Relaxed structures from a DFT study of rock-salt MgO with 2 Be for Mg in 16 formula units; one quasi-random cell, (001) film at 0% biaxial strain

They can include metastable forms, forms that only their symmetry keeps from distorting, and reference structures, such as a clean host or a free molecule. Many lattices were held, and may come from another functional. Learned potentials proposed many of the starting structures, and made any amorphous part.

A crystal, started in the rock salt structure (2 Be, 14 Mg and 16 O atoms), loosely relaxed in PBEsol while clamped as a (001) film:
32
Lattice="4.2349 4.1584 4.167 4.1583 4.2057 -4.2038 -4.2398 4.2107 -4.2087" pbc="T T T"
Mg -0.044 8.418 -8.333
Mg -0.122 6.315 -6.282
O 2.053 6.427 -6.241
Be 2.389 8.001 -5.925
O 2.066 8.314 -4.351
Mg 2.066 10.431 -4.281
O -2.1 4.291 -4.186
O 4.102 6.249 -4.177
O 4.166 10.473 -4.217
O -0.201 6.204 -4.132
Mg 2.057 6.216 -4.143
Be -1.801 5.807 -3.732
O 2.068 10.423 -2.253
O -2.084 6.257 -2.214
O 4.104 4.144 -2.075
Mg 4.215 6.193 -2.135
O 2.046 6.283 -2.104
O -0.009 8.349 -2.125
Mg 2.094 8.393 -2.111
O 4.19 8.357 -2.112
O -0.156 4.115 -2.043
Mg 2.079 4.106 -2.034
Mg -0.001 6.269 -2.043
Mg 4.139 4.144 -0.035
O 2.095 4.281 0.019
O 4.207 6.244 -0.032
Mg 2.107 6.31 0.011
Mg 4.215 8.273 -0.03
O 6.262 8.335 -0.045
Mg 0.095 4.099 0.053
Mg 2.134 4.139 2.049
Mg 4.309 6.178 2.135

A crystal, started in the rock salt structure (BeMg7O8), relaxed in PBEsol while clamped as a (001) film:
{"group": "Cm", "cell": {"a": 8.398, "b": 11.777, "c": 7.275, "beta": 125.16}, "sites": [["Be", "2a", 0.2559, 0.5, 0.6709], ["Be", "2a", 0.4098, 0.5, 0.1444], ["Mg", "2a", 0.2468, 0, 0.743], ["Mg", "2a", 0.4989, 0, 0.2459], ["Mg", "4b", 0.0079, 0.2471, 0.2618], ["Mg", "4b", 0.1205, 0.3742, 0.9946], ["Mg", "4b", 0.1286, 0.1226, 0.0109], ["Mg", "4b", 0.2578, 0.2556, 0.7625], ["Mg", "4b", 0.3718, 0.1198, 0.505], ["Mg", "4b", 0.3883, 0.3718, 0.5002], ["O", "2a", 0.2609, 0, 0.253], ["O", "2a", 0.2694, 0.5, 0.2422], ["O", "2a", 0.485, 0.5, 0.7455], ["O", "2a", 0.4938, 0, 0.7538], ["O", "4b", 0.0071, 0.249, 0.7601], ["O", "4b", 0.1361, 0.1342, 0.5206], ["O", "4b", 0.1449, 0.3868, 0.5188], ["O", "4b", 0.2555, 0.249, 0.258], ["O", "4b", 0.3814, 0.1268, 0.0111], ["O", "4b", 0.3834, 0.382, 0.0188]]}

A crystal, started in the rock salt structure (BeMg7O8), relaxed in r2SCAN+rVV10 while clamped as a (001) film:
{"group": "Cm", "cell": {"a": 8.358, "b": 11.714, "c": 7.24, "beta": 125.17}, "sites": [["Be", "2a", 0.2557, 0.5, 0.6675], ["Be", "2a", 0.4075, 0.5, 0.1421], ["Mg", "2a", 0.2468, 0, 0.7432], ["Mg", "2a", 0.4988, 0, 0.2452], ["Mg", "4b", 0.0082, 0.2472, 0.2622], ["Mg", "4b", 0.1203, 0.374, 0.9949], ["Mg", "4b", 0.1288, 0.1227, 0.0114], ["Mg", "4b", 0.2579, 0.2556, 0.7629], ["Mg", "4b", 0.3719, 0.1197, 0.5053], ["Mg", "4b", 0.3888, 0.3716, 0.5003], ["O", "2a", 0.2618, 0, 0.2534], ["O", "2a", 0.2683, 0.5, 0.2422], ["O", "2a", 0.4854, 0.5, 0.7454], ["O", "2a", 0.4936, 0, 0.7544], ["O", "4b", 0.0071, 0.249, 0.7602], ["O", "4b", 0.1363, 0.1343, 0.521], ["O", "4b", 0.1448, 0.3866, 0.5183], ["O", "4b", 0.2556, 0.2489, 0.2582], ["O", "4b", 0.3813, 0.1269, 0.0111], ["O", "4b", 0.3835, 0.3817, 0.0195]]}

A crystal, started in the rock salt structure (BeMg7O8), relaxed in LDA while clamped as a (001) film:
{"group": "Cm", "cell": {"a": 8.287, "b": 11.642, "c": 7.184, "beta": 125.12}, "sites": [["Be", "2a", 0.3399, 0, 0.8513], ["Be", "2a", 0.499, 0, 0.3255], ["Mg", "2a", 0.0066, 0, 0.2567], ["Mg", "2a", 0.2542, 0.5, 0.7537], ["Mg", "4b", 0.1255, 0.1227, 0.9898], ["Mg", "4b", 0.1323, 0.3743, 0.005], ["Mg", "4b", 0.2459, 0.2473, 0.7384], ["Mg", "4b", 0.366, 0.1277, 0.4996], ["Mg", "4b", 0.3814, 0.3799, 0.4953], ["Mg", "4b", 0.496, 0.2446, 0.2378], ["O", "2a", 0.2582, 0.5, 0.2462], ["O", "2a", 0.2689, 0, 0.254], ["O", "2a", 0.4845, 0, 0.7567], ["O", "2a", 0.4939, 0.5, 0.7473], ["O", "4b", 0.11, 0.3864, 0.4816], ["O", "4b", 0.118, 0.1336, 0.4804], ["O", "4b", 0.247, 0.249, 0.2406], ["O", "4b", 0.3705, 0.118, 0.9818], ["O", "4b", 0.3726, 0.3734, 0.9896], ["O", "4b", 0.4985, 0.2508, 0.7426]]}
